Relaxed structures from a DFT study of NH3 adsorbed on Ru(10-15) precovered with 5.9 C2H5 per nm²

They can include metastable forms and reference structures, such as a clean host or a free molecule. Learned potentials proposed many of the starting structures, and made any amorphous part.

A slab (C16H43NRu80), relaxed in rev-vdW-DF2 with the first 40 atoms held:
140
Lattice="12.5651 0 0 -1.1695 10.7792 0 0 0 25" pbc="T T F"
Ru 6.883 0.747 6
Ru 6.591 3.442 6
Ru 6.299 6.136 6
Ru 6.006 8.831 6
Ru 0.308 0.034 6.134
Ru 0.016 2.728 6.134
Ru -0.276 5.423 6.134
Ru -0.569 8.118 6.134
Ru 4.544 1.856 6.803
Ru 4.252 4.551 6.803
Ru 3.96 7.246 6.803
Ru 3.667 9.941 6.803
Ru 10.535 1.143 6.937
Ru 10.242 3.838 6.937
Ru 9.95 6.533 6.937
Ru 9.657 9.227 6.937
Ru 2.498 0.271 7.607
Ru 2.205 2.966 7.607
Ru 1.913 5.661 7.607
Ru 1.621 8.355 7.607
Ru 8.196 2.252 7.741
Ru 7.903 4.947 7.741
Ru 7.611 7.642 7.741
Ru 7.318 10.337 7.741
Ru 0.159 1.381 8.411
Ru -0.134 4.075 8.411
Ru -0.426 6.77 8.411
Ru -0.718 9.465 8.411
Ru 6.149 0.667 8.544
Ru 5.857 3.362 8.544
Ru 5.564 6.057 8.544
Ru 5.272 8.752 8.544
Ru 10.385 2.49 9.214
Ru 10.092 5.185 9.214
Ru 9.8 7.88 9.214
Ru 9.508 10.574 9.214
Ru 3.81 1.777 9.348
Ru 3.518 4.471 9.348
Ru 3.225 7.166 9.348
Ru 2.933 9.861 9.348
Ru 8.355 0.905 10.009
Ru 8.043 3.595 10.008
Ru 7.758 6.294 10.014
Ru 7.459 8.987 10.005
Ru 1.774 0.194 10.119
Ru 1.466 2.881 10.118
Ru 1.195 5.58 10.118
Ru 0.889 8.267 10.119
Ru 5.989 2.028 10.774
Ru 5.697 4.698 10.798
Ru 5.409 7.406 10.8
Ru 5.127 10.087 10.781
Ru 11.958 1.298 10.922
Ru 11.398 6.663 10.934
Ru 11.091 9.406 10.947
Ru 11.673 4.007 10.957
Ru 3.934 0.438 11.647
Ru 3.607 3.112 11.592
Ru 3.053 8.504 11.61
Ru 9.646 2.408 11.689
Ru 9.313 5.096 11.712
Ru 3.37 5.801 11.652
Ru 9.05 7.803 11.687
Ru 8.759 10.474 11.694
Ru 1.559 1.504 12.318
Ru 1.005 6.946 12.307
Ru 0.713 9.613 12.309
Ru 1.277 4.221 12.358
Ru 7.561 0.84 12.456
Ru 7.248 3.544 12.479
Ru 6.984 6.185 12.455
Ru 6.724 8.874 12.509
Ru 11.919 2.539 13.12
Ru 11.33 8.041 13.084
Ru 11.635 5.317 13.185
Ru 11.043 10.655 13.226
Ru 5.333 1.892 13.305
Ru 5.037 4.611 13.345
Ru 4.65 7.29 13.332
Ru 4.38 10.039 13.27
H 7.835 0.885 14.299
H 1.651 4.401 14.26
H 10.718 0.474 14.543
H 9.429 4.579 14.473
H 9.279 7.812 14.48
H 2.946 9.531 14.482
C 6.706 0.907 14.641
H 2.418 1.684 14.617
H 9.871 1.964 14.607
C 0.597 4.705 14.623
H 2.706 7.857 14.614
C 7.412 8.901 14.564
C 10.903 1.578 14.725
H 3.732 3.803 14.703
H 7.877 6.775 14.748
H 7.931 9.864 14.705
C 3.535 8.578 14.767
H 5.354 10.556 14.818
C 4.272 2.832 14.928
N 10.25 5.068 14.866
H 5.529 6.888 14.979
C 8.307 7.761 15.008
H 11.44 8.251 14.954
C 11.407 9.421 14.991
H 0.261 3.784 15.14
C 5.248 5.779 15.127
H 9.924 5.967 15.233
H 1.237 6.717 15.212
H 6.514 8.925 15.203
H 0.999 9.572 15.237
C 3.171 1.886 15.404
H 10.637 4.511 15.634
H 4.258 5.78 15.619
H 10.49 9.572 15.59
H 3.583 0.91 15.705
H 7.249 5.051 15.693
C 0.871 5.788 15.675
H 4.951 3.037 15.763
C 0.082 9.77 15.811
H 1.261 0.053 16.087
C 6.887 1.427 16.075
C 11.423 1.78 16.149
H 7.207 2.479 16.06
H 8.495 7.768 16.105
H -0.052 1.658 16.229
C 6.288 5.309 16.157
H -0.047 6.052 16.227
C 3.926 8.661 16.243
H 2.633 2.31 16.277
H 1.618 5.453 16.421
H 4.892 9.16 16.415
H 11.188 2.788 16.531
H 7.649 0.843 16.621
H 5.944 1.359 16.638
H 5.918 4.415 16.678
H 3.995 7.659 16.691
H 0.133 9.181 16.748
H 3.165 9.221 16.815
H 10.961 1.067 16.856
H 6.472 6.078 16.929

A slab (C16H43NRu80), relaxed in rev-vdW-DF2 with the first 40 atoms held:
140
Lattice="12.5651 0 0 -1.1695 10.7792 0 0 0 25" pbc="T T F"
Ru 6.883 0.747 6
Ru 6.591 3.442 6
Ru 6.299 6.136 6
Ru 6.006 8.831 6
Ru 0.308 0.034 6.134
Ru 0.016 2.728 6.134
Ru -0.276 5.423 6.134
Ru -0.569 8.118 6.134
Ru 4.544 1.856 6.803
Ru 4.252 4.551 6.803
Ru 3.96 7.246 6.803
Ru 3.667 9.941 6.803
Ru 10.535 1.143 6.937
Ru 10.242 3.838 6.937
Ru 9.95 6.533 6.937
Ru 9.657 9.227 6.937
Ru 2.498 0.271 7.607
Ru 2.205 2.966 7.607
Ru 1.913 5.661 7.607
Ru 1.621 8.355 7.607
Ru 8.196 2.252 7.741
Ru 7.903 4.947 7.741
Ru 7.611 7.642 7.741
Ru 7.318 10.337 7.741
Ru 0.159 1.381 8.411
Ru -0.134 4.075 8.411
Ru -0.426 6.77 8.411
Ru -0.718 9.465 8.411
Ru 6.149 0.667 8.544
Ru 5.857 3.362 8.544
Ru 5.564 6.057 8.544
Ru 5.272 8.752 8.544
Ru 10.385 2.49 9.214
Ru 10.092 5.185 9.214
Ru 9.8 7.88 9.214
Ru 9.508 10.574 9.214
Ru 3.81 1.777 9.348
Ru 3.518 4.471 9.348
Ru 3.225 7.166 9.348
Ru 2.933 9.861 9.348
Ru 8.355 0.905 10.009
Ru 8.043 3.594 10.008
Ru 7.757 6.294 10.014
Ru 7.459 8.987 10.005
Ru 1.774 0.194 10.119
Ru 1.467 2.881 10.118
Ru 1.195 5.58 10.118
Ru 0.889 8.267 10.119
Ru 5.989 2.027 10.774
Ru 5.698 4.698 10.798
Ru 5.409 7.406 10.8
Ru 5.127 10.087 10.781
Ru 11.958 1.298 10.923
Ru 11.398 6.662 10.934
Ru 11.091 9.406 10.947
Ru 11.673 4.007 10.957
Ru 3.934 0.438 11.647
Ru 3.608 3.112 11.592
Ru 3.053 8.504 11.609
Ru 9.646 2.407 11.689
Ru 9.313 5.096 11.712
Ru 3.37 5.801 11.652
Ru 9.05 7.803 11.686
Ru 8.759 10.474 11.694
Ru 1.56 1.504 12.318
Ru 1.005 6.946 12.307
Ru 0.713 9.613 12.309
Ru 1.277 4.221 12.358
Ru 7.561 0.84 12.456
Ru 7.248 3.544 12.479
Ru 6.984 6.184 12.455
Ru 6.725 8.873 12.509
Ru 11.92 2.539 13.12
Ru 11.33 8.04 13.084
Ru 11.635 5.316 13.185
Ru 11.044 10.654 13.225
Ru 5.333 1.892 13.306
Ru 5.038 4.61 13.345
Ru 4.649 7.29 13.332
Ru 4.38 10.037 13.27
H 7.832 0.883 14.303
H 1.653 4.402 14.257
H 10.713 0.478 14.542
H 9.414 4.612 14.466
H 9.282 7.801 14.476
H 2.949 9.532 14.478
C 6.703 0.902 14.643
H 2.413 1.693 14.615
H 9.872 1.972 14.613
C 0.599 4.704 14.622
H 2.701 7.86 14.609
C 7.42 8.899 14.56
C 10.903 1.581 14.727
H 3.733 3.804 14.704
H 7.875 6.772 14.745
H 7.944 9.861 14.699
C 3.534 8.576 14.763
H 5.352 10.55 14.816
C 4.272 2.832 14.928
N 10.251 5.066 14.867
H 5.529 6.888 14.979
C 8.31 7.756 15.005
H 11.431 8.25 14.955
C 11.406 9.421 14.991
H 0.265 3.781 15.139
C 5.247 5.779 15.127
H 1.238 6.716 15.213
H 6.523 8.93 15.201
H 0.999 9.551 15.239
H 9.954 5.963 15.263
C 3.167 1.888 15.402
H 10.626 4.475 15.616
H 4.256 5.782 15.618
H 10.49 9.577 15.59
H 3.576 0.908 15.698
H 7.247 5.049 15.698
C 0.873 5.786 15.675
H 4.95 3.035 15.764
C 0.084 9.761 15.811
H 1.274 0.046 16.082
C 6.876 1.414 16.08
C 11.429 1.774 16.15
H 7.196 2.466 16.072
H 8.498 7.762 16.101
H -0.05 1.628 16.227
C 6.285 5.309 16.16
H -0.044 6.048 16.229
C 3.927 8.655 16.239
H 2.633 2.31 16.277
H 1.622 5.45 16.419
H 4.926 9.087 16.407
H 11.218 2.787 16.532
H 7.635 0.827 16.626
H 5.931 1.343 16.637
H 5.913 4.416 16.682
H 3.925 7.656 16.701
H 0.128 9.177 16.75
H 3.206 9.275 16.802
H 10.951 1.072 16.858
H 6.469 6.079 16.931

A slab (C16H43NRu80), relaxed in rev-vdW-DF2 with the first 40 atoms held:
140
Lattice="12.5651 0 0 -1.1695 10.7792 0 0 0 25" pbc="T T F"
Ru 6.883 0.747 6
Ru 6.591 3.442 6
Ru 6.299 6.136 6
Ru 6.006 8.831 6
Ru 0.308 0.034 6.134
Ru 0.016 2.728 6.134
Ru -0.276 5.423 6.134
Ru -0.569 8.118 6.134
Ru 4.544 1.856 6.803
Ru 4.252 4.551 6.803
Ru 3.96 7.246 6.803
Ru 3.667 9.941 6.803
Ru 10.535 1.143 6.937
Ru 10.242 3.838 6.937
Ru 9.95 6.533 6.937
Ru 9.657 9.227 6.937
Ru 2.498 0.271 7.607
Ru 2.205 2.966 7.607
Ru 1.913 5.661 7.607
Ru 1.621 8.355 7.607
Ru 8.196 2.252 7.741
Ru 7.903 4.947 7.741
Ru 7.611 7.642 7.741
Ru 7.318 10.337 7.741
Ru 0.159 1.381 8.411
Ru -0.134 4.075 8.411
Ru -0.426 6.77 8.411
Ru -0.718 9.465 8.411
Ru 6.149 0.667 8.544
Ru 5.857 3.362 8.544
Ru 5.564 6.057 8.544
Ru 5.272 8.752 8.544
Ru 10.385 2.49 9.214
Ru 10.092 5.185 9.214
Ru 9.8 7.88 9.214
Ru 9.508 10.574 9.214
Ru 3.81 1.777 9.348
Ru 3.518 4.471 9.348
Ru 3.225 7.166 9.348
Ru 2.933 9.861 9.348
Ru 8.355 0.904 10.007
Ru 8.044 3.594 10.008
Ru 7.755 6.298 10.007
Ru 7.46 8.988 10.002
Ru 1.774 0.191 10.125
Ru 1.469 2.877 10.121
Ru 1.198 5.578 10.112
Ru 0.896 8.271 10.127
Ru 5.989 2.027 10.773
Ru 5.698 4.696 10.796
Ru 5.407 7.406 10.8
Ru 5.124 10.087 10.782
Ru 11.962 1.306 10.918
Ru 11.392 6.663 10.941
Ru 11.093 9.406 10.94
Ru 11.671 3.996 10.955
Ru 3.61 3.111 11.594
Ru 3.384 5.809 11.639
Ru 3.062 8.503 11.614
Ru 3.933 0.439 11.651
Ru 9.643 2.407 11.691
Ru 9.303 5.093 11.71
Ru 9.049 7.802 11.687
Ru 8.76 10.476 11.697
Ru 1.555 1.511 12.326
Ru 0.987 6.923 12.329
Ru 0.711 9.616 12.311
Ru 1.274 4.199 12.35
Ru 7.564 0.841 12.454
Ru 7.249 3.543 12.477
Ru 6.989 6.184 12.452
Ru 6.729 8.874 12.51
Ru 11.92 2.548 13.121
Ru 11.627 5.34 13.148
Ru 11.299 8.072 13.088
Ru 11.038 10.667 13.21
Ru 5.336 1.892 13.306
Ru 5.036 4.617 13.341
Ru 4.664 7.299 13.339
Ru 4.386 10.04 13.271
H 1.692 4.724 14.199
H 1.458 6.488 14.186
H 7.846 0.897 14.295
C 0.864 5.517 14.355
H 9.473 4.558 14.501
H 9.292 7.802 14.474
H 2.973 9.535 14.518
C 6.717 0.912 14.638
H 2.439 1.669 14.641
C 7.431 8.902 14.56
H 10.768 0.585 14.651
H 9.916 2.082 14.738
H 3.725 3.798 14.7
H 7.887 6.773 14.748
H 2.714 7.867 14.686
H 7.958 9.863 14.691
C 10.949 1.687 14.797
C 3.555 8.578 14.798
H 5.371 10.56 14.812
C 4.282 2.838 14.93
N 10.297 5.055 14.87
H 5.548 6.887 14.98
C 8.32 7.758 15.006
H 11.428 8.27 14.963
C 11.395 9.439 14.989
C 5.265 5.778 15.126
H 9.976 5.953 15.245
H 6.537 8.936 15.204
H 0.987 9.602 15.243
C 3.197 1.879 15.42
H 10.712 4.505 15.627
H 4.279 5.781 15.627
H 10.473 9.596 15.579
H 3.622 0.909 15.721
H 7.265 5.034 15.677
H 4.964 3.056 15.758
C 0.065 9.8 15.811
C 0.651 5.506 15.876
H 1.237 0.085 16.078
C 6.895 1.431 16.072
H 0.119 1.934 16.135
H 7.215 2.483 16.058
C 6.311 5.303 16.149
H 8.512 7.767 16.101
C 11.585 1.931 16.168
H 0.266 4.532 16.212
H -0.058 6.291 16.183
H 2.665 2.301 16.297
C 3.977 8.678 16.265
H 1.597 5.685 16.419
H 4.909 9.244 16.417
H 7.657 0.847 16.619
H 5.952 1.363 16.634
H 11.273 2.897 16.6
H 5.939 4.415 16.679
H 4.13 7.681 16.706
H 0.115 9.22 16.754
H 11.283 1.16 16.9
H 6.511 6.074 16.916
H 3.192 9.18 16.86

A slab (C16H43NRu80), relaxed in rev-vdW-DF2 with the first 40 atoms held:
140
Lattice="12.5651 0 0 -1.1695 10.7792 0 0 0 25" pbc="T T F"
Ru 6.883 0.747 6
Ru 6.591 3.442 6
Ru 6.299 6.136 6
Ru 6.006 8.831 6
Ru 0.308 0.034 6.134
Ru 0.016 2.728 6.134
Ru -0.276 5.423 6.134
Ru -0.569 8.118 6.134
Ru 4.544 1.856 6.803
Ru 4.252 4.551 6.803
Ru 3.96 7.246 6.803
Ru 3.667 9.941 6.803
Ru 10.535 1.143 6.937
Ru 10.242 3.838 6.937
Ru 9.95 6.533 6.937
Ru 9.657 9.227 6.937
Ru 2.498 0.271 7.607
Ru 2.205 2.966 7.607
Ru 1.913 5.661 7.607
Ru 1.621 8.355 7.607
Ru 8.196 2.252 7.741
Ru 7.903 4.947 7.741
Ru 7.611 7.642 7.741
Ru 7.318 10.337 7.741
Ru 0.159 1.381 8.411
Ru -0.134 4.075 8.411
Ru -0.426 6.77 8.411
Ru -0.718 9.465 8.411
Ru 6.149 0.667 8.544
Ru 5.857 3.362 8.544
Ru 5.564 6.057 8.544
Ru 5.272 8.752 8.544
Ru 10.385 2.49 9.214
Ru 10.092 5.185 9.214
Ru 9.8 7.88 9.214
Ru 9.508 10.574 9.214
Ru 3.81 1.777 9.348
Ru 3.518 4.471 9.348
Ru 3.225 7.166 9.348
Ru 2.933 9.861 9.348
Ru 8.356 0.906 10.01
Ru 8.044 3.593 10.012
Ru 7.755 6.295 10.011
Ru 7.462 8.992 10.005
Ru 1.774 0.192 10.121
Ru 1.467 2.878 10.126
Ru 1.192 5.575 10.114
Ru 0.897 8.273 10.116
Ru 5.994 2.026 10.775
Ru 5.692 4.693 10.801
Ru 5.409 7.409 10.796
Ru 5.125 10.094 10.78
Ru 11.966 1.307 10.909
Ru 11.664 4.007 10.941
Ru 11.1 9.391 10.936
Ru 11.386 6.673 10.95
Ru 3.609 3.114 11.59
Ru 3.37 5.798 11.63
Ru 3.062 8.507 11.613
Ru 3.938 0.434 11.664
Ru 9.648 2.405 11.71
Ru 9.309 5.085 11.712
Ru 9.049 7.804 11.689
Ru 8.767 10.487 11.711
Ru 1.552 1.515 12.328
Ru 1.265 4.184 12.337
Ru 0.987 6.925 12.33
Ru 0.722 9.61 12.301
Ru 7.575 0.851 12.466
Ru 7.249 3.55 12.482
Ru 6.967 6.191 12.451
Ru 6.714 8.886 12.508
Ru 11.894 2.571 13.14
Ru 11.305 8.092 13.092
Ru 11.057 10.654 13.146
Ru 11.627 5.364 13.154
Ru 5.323 1.886 13.308
Ru 5.026 4.614 13.35
Ru 4.691 7.308 13.295
Ru 4.359 10.039 13.296
H 1.515 6.544 14.141
H 7.791 0.893 14.342
H 1.57 4.782 14.325
C 0.831 5.646 14.397
H 9.21 7.752 14.45
H 9.384 4.903 14.513
H 2.338 1.772 14.572
H 3.167 7.656 14.582
C 7.393 8.909 14.56
H 2.452 9.206 14.581
C 6.663 0.902 14.669
H 3.71 3.824 14.66
H 7.956 9.852 14.669
H 7.787 6.766 14.759
C 3.44 8.742 14.78
H 5.318 10.549 14.842
C 4.235 2.841 14.9
N 10.297 5.2 14.888
H 5.54 6.906 14.988
C 8.251 7.741 15
H 11.153 8.39 14.996
C 11.198 9.548 14.998
C 5.236 5.805 15.138
C 11.654 2.255 15.216
H 6.508 8.985 15.213
H 9.476 2.593 15.263
H 9.958 0.911 15.41
C 3.1 1.926 15.363
H 10.164 6.095 15.365
H 0.742 9.494 15.541
H 10.22 9.791 15.458
H 3.471 0.928 15.642
H 12.361 1.495 15.578
H 12.032 3.211 15.632
H 10.614 4.502 15.566
H 4.245 5.833 15.629
C 10.242 1.933 15.702
H 4.898 3.041 15.75
H 7.215 5.018 15.717
C 0.588 5.857 15.899
C -0.211 9.862 15.948
H 1.072 0.162 16.12
C 6.793 1.417 16.109
H 7.12 2.466 16.111
H -0.045 6.741 16.077
H 8.462 7.749 16.092
H 2.575 2.355 16.24
C 6.257 5.303 16.173
C 3.841 8.909 16.244
H 0.102 4.984 16.36
H 1.537 6.016 16.442
H 4.872 8.583 16.451
H 5.828 1.357 16.634
H 3.76 9.961 16.556
H 7.527 0.828 16.684
H 5.859 4.417 16.688
H 10.157 1.998 16.805
H 6.457 6.063 16.949
H 3.176 8.325 16.907
H -0.359 9.388 16.938

A slab (C16H43NRu80), relaxed in rev-vdW-DF2 with the first 40 atoms held:
140
Lattice="12.5651 0 0 -1.1695 10.7792 0 0 0 25" pbc="T T F"
Ru 6.883 0.747 6
Ru 6.591 3.442 6
Ru 6.299 6.136 6
Ru 6.006 8.831 6
Ru 0.308 0.034 6.134
Ru 0.016 2.728 6.134
Ru -0.276 5.423 6.134
Ru -0.569 8.118 6.134
Ru 4.544 1.856 6.803
Ru 4.252 4.551 6.803
Ru 3.96 7.246 6.803
Ru 3.667 9.941 6.803
Ru 10.535 1.143 6.937
Ru 10.242 3.838 6.937
Ru 9.95 6.533 6.937
Ru 9.657 9.227 6.937
Ru 2.498 0.271 7.607
Ru 2.205 2.966 7.607
Ru 1.913 5.661 7.607
Ru 1.621 8.355 7.607
Ru 8.196 2.252 7.741
Ru 7.903 4.947 7.741
Ru 7.611 7.642 7.741
Ru 7.318 10.337 7.741
Ru 0.159 1.381 8.411
Ru -0.134 4.075 8.411
Ru -0.426 6.77 8.411
Ru -0.718 9.465 8.411
Ru 6.149 0.667 8.544
Ru 5.857 3.362 8.544
Ru 5.564 6.057 8.544
Ru 5.272 8.752 8.544
Ru 10.385 2.49 9.214
Ru 10.092 5.185 9.214
Ru 9.8 7.88 9.214
Ru 9.508 10.574 9.214
Ru 3.81 1.777 9.348
Ru 3.518 4.471 9.348
Ru 3.225 7.166 9.348
Ru 2.933 9.861 9.348
Ru 8.354 0.911 10.018
Ru 8.042 3.595 10.01
Ru 7.759 6.299 10.012
Ru 7.46 8.988 10.005
Ru 1.777 0.196 10.121
Ru 1.47 2.88 10.117
Ru 1.197 5.581 10.118
Ru 0.887 8.268 10.119
Ru 5.995 2.024 10.763
Ru 5.706 4.699 10.788
Ru 5.4 7.407 10.795
Ru 5.117 10.086 10.798
Ru 11.958 1.295 10.925
Ru 11.398 6.662 10.934
Ru 11.092 9.405 10.946
Ru 11.672 4.005 10.955
Ru 3.611 3.115 11.613
Ru 3.045 8.503 11.595
Ru 3.941 0.403 11.654
Ru 9.649 2.417 11.692
Ru 9.312 5.101 11.712
Ru 3.374 5.803 11.66
Ru 9.052 7.806 11.685
Ru 8.755 10.481 11.692
Ru 1.56 1.5 12.319
Ru 1 6.939 12.308
Ru 0.719 9.609 12.306
Ru 1.279 4.219 12.353
Ru 6.985 6.189 12.449
Ru 7.573 0.823 12.455
Ru 7.255 3.539 12.47
Ru 6.716 8.868 12.509
Ru 11.918 2.538 13.121
Ru 11.331 8.039 13.083
Ru 11.637 5.313 13.185
Ru 11.037 10.648 13.229
Ru 5.256 1.952 13.28
Ru 5.034 4.649 13.314
Ru 4.637 7.328 13.342
Ru 4.459 10.105 13.318
H 1.646 4.364 14.251
H 7.754 0.75 14.424
H 10.709 0.437 14.511
H 9.489 4.49 14.505
H 9.277 7.82 14.496
H 2.546 8.045 14.52
H 2.216 1.76 14.562
H 9.855 1.917 14.569
C 0.595 4.681 14.614
C 7.381 8.858 14.561
C 6.624 0.687 14.681
C 10.891 1.545 14.699
H 6.398 1.849 14.679
H 3.633 3.813 14.731
H 7.895 6.745 14.718
H 3.203 9.612 14.653
H 7.865 9.833 14.741
C 3.517 8.504 14.788
C 4.117 2.818 14.911
N 10.267 5.06 14.87
H 11.43 8.233 14.948
H 5.619 6.78 15.039
C 8.296 7.735 15.003
C 11.4 9.405 14.991
H 0.247 3.76 15.128
C 5.382 5.672 15.145
H 9.873 5.954 15.179
H 1.322 6.656 15.21
H 6.459 8.841 15.163
H 0.993 9.589 15.233
C 3.007 1.865 15.334
H 3.391 0.852 15.523
H 7.422 4.94 15.533
H 10.483 9.551 15.592
H 10.686 4.583 15.675
H 4.419 5.623 15.683
C 0.892 5.754 15.669
H 4.8 2.956 15.762
C 0.074 9.742 15.819
H 1.229 0.01 16.145
C 11.386 1.744 16.133
C 6.473 5.097 16.062
H 8.461 7.727 16.103
C 6.602 0.444 16.198
H -0.091 1.626 16.231
H -0.024 6.072 16.194
H 2.511 2.22 16.261
C 3.807 8.295 16.275
H 1.6 5.383 16.435
H 11.138 2.75 16.51
H 6.159 4.119 16.457
H 4.864 8.434 16.544
H 5.928 10.28 16.459
H 5.566 0.406 16.565
H 3.525 7.277 16.579
H 7.124 1.253 16.739
H 0.142 9.113 16.728
H 10.914 1.027 16.83
H 6.663 5.753 16.931
H 3.216 8.991 16.896

A slab (C16H40Ru80), relaxed in rev-vdW-DF2 with the first 40 atoms held:
136
Lattice="12.5651 0 0 -1.1695 10.7792 0 0 0 25" pbc="T T F"
Ru 6.883 0.747 6
Ru 6.591 3.442 6
Ru 6.299 6.136 6
Ru 6.006 8.831 6
Ru 0.308 0.034 6.134
Ru 0.016 2.728 6.134
Ru -0.276 5.423 6.134
Ru -0.569 8.118 6.134
Ru 4.544 1.856 6.803
Ru 4.252 4.551 6.803
Ru 3.96 7.246 6.803
Ru 3.667 9.941 6.803
Ru 10.535 1.143 6.937
Ru 10.242 3.838 6.937
Ru 9.95 6.533 6.937
Ru 9.657 9.227 6.937
Ru 2.498 0.271 7.607
Ru 2.205 2.966 7.607
Ru 1.913 5.661 7.607
Ru 1.621 8.355 7.607
Ru 8.196 2.252 7.741
Ru 7.903 4.947 7.741
Ru 7.611 7.642 7.741
Ru 7.318 10.337 7.741
Ru 0.159 1.381 8.411
Ru -0.134 4.075 8.411
Ru -0.426 6.77 8.411
Ru -0.718 9.465 8.411
Ru 6.149 0.667 8.544
Ru 5.857 3.362 8.544
Ru 5.564 6.057 8.544
Ru 5.272 8.752 8.544
Ru 10.385 2.49 9.214
Ru 10.092 5.185 9.214
Ru 9.8 7.88 9.214
Ru 9.508 10.574 9.214
Ru 3.81 1.777 9.348
Ru 3.518 4.471 9.348
Ru 3.225 7.166 9.348
Ru 2.933 9.861 9.348
Ru 8.354 0.901 10.007
Ru 8.051 3.599 10.017
Ru 7.759 6.295 10.012
Ru 7.461 8.992 10.007
Ru 1.773 0.193 10.12
Ru 1.47 2.875 10.113
Ru 1.19 5.586 10.115
Ru 0.892 8.274 10.122
Ru 5.999 2.026 10.775
Ru 5.692 4.693 10.809
Ru 5.409 7.412 10.796
Ru 5.121 10.098 10.778
Ru 11.965 1.31 10.887
Ru 11.102 9.394 10.933
Ru 11.669 4 10.952
Ru 11.386 6.671 10.979
Ru 3.61 3.114 11.589
Ru 3.365 5.799 11.632
Ru 3.056 8.507 11.614
Ru 3.935 0.433 11.664
Ru 9.64 2.404 11.703
Ru 9.313 5.091 11.722
Ru 9.053 7.806 11.684
Ru 8.766 10.489 11.714
Ru 1.529 1.518 12.336
Ru 1.315 4.183 12.29
Ru 0.706 9.619 12.309
Ru 0.976 6.925 12.352
Ru 7.58 0.849 12.465
Ru 7.242 3.542 12.482
Ru 6.963 6.195 12.456
Ru 6.707 8.882 12.505
Ru 11.89 2.697 13.115
Ru 11.29 8.118 13.113
Ru 11.032 10.688 13.126
Ru 11.663 5.331 13.177
Ru 5.325 1.875 13.307
Ru 4.686 7.308 13.293
Ru 4.355 10.033 13.3
Ru 5.018 4.604 13.352
H 1.564 6.604 14.159
H 7.803 0.873 14.342
H 9.235 7.627 14.441
C 0.766 5.845 14.505
C 7.403 8.808 14.545
H 2.335 1.765 14.573
H 1.389 4.925 14.615
H 7.801 6.638 14.601
H 3.178 7.675 14.593
H 2.394 9.194 14.605
C 6.673 0.879 14.667
H 3.711 3.811 14.656
H 7.972 9.743 14.687
H 9.019 3.101 14.763
C 3.404 8.771 14.788
H 5.336 10.523 14.838
C 4.237 2.826 14.897
C 11.14 3.562 14.882
H 10.903 4.696 14.867
C 8.244 7.606 14.929
H 5.525 6.9 14.99
H 11.071 8.549 15.033
C 10.998 9.697 14.998
C 5.217 5.801 15.137
H 6.519 8.871 15.202
C 3.1 1.916 15.361
C 9.872 2.916 15.438
H 9.971 9.872 15.368
H 9.989 1.824 15.531
H 3.467 0.916 15.641
H 11.983 3.481 15.596
H 4.223 5.829 15.62
H 4.903 3.025 15.744
H 7.199 5.013 15.722
H 0.498 9.995 15.652
C 0.38 6.343 15.904
H -0.061 7.348 15.866
H 8.402 7.519 16.024
C -0.525 10.214 15.992
H 0.565 0.526 16.111
C 6.794 1.396 16.107
H 7.101 2.45 16.113
H 2.578 2.347 16.239
C 6.236 5.293 16.171
C 3.817 8.942 16.248
H 9.617 3.318 16.438
H -0.346 5.675 16.39
H 4.854 8.628 16.444
H 5.83 1.315 16.631
H 1.27 6.393 16.559
H 3.725 9.992 16.563
H 7.539 0.818 16.68
H 5.834 4.409 16.685
H 6.43 6.053 16.95
H 3.165 8.349 16.916
H -0.656 9.759 16.992
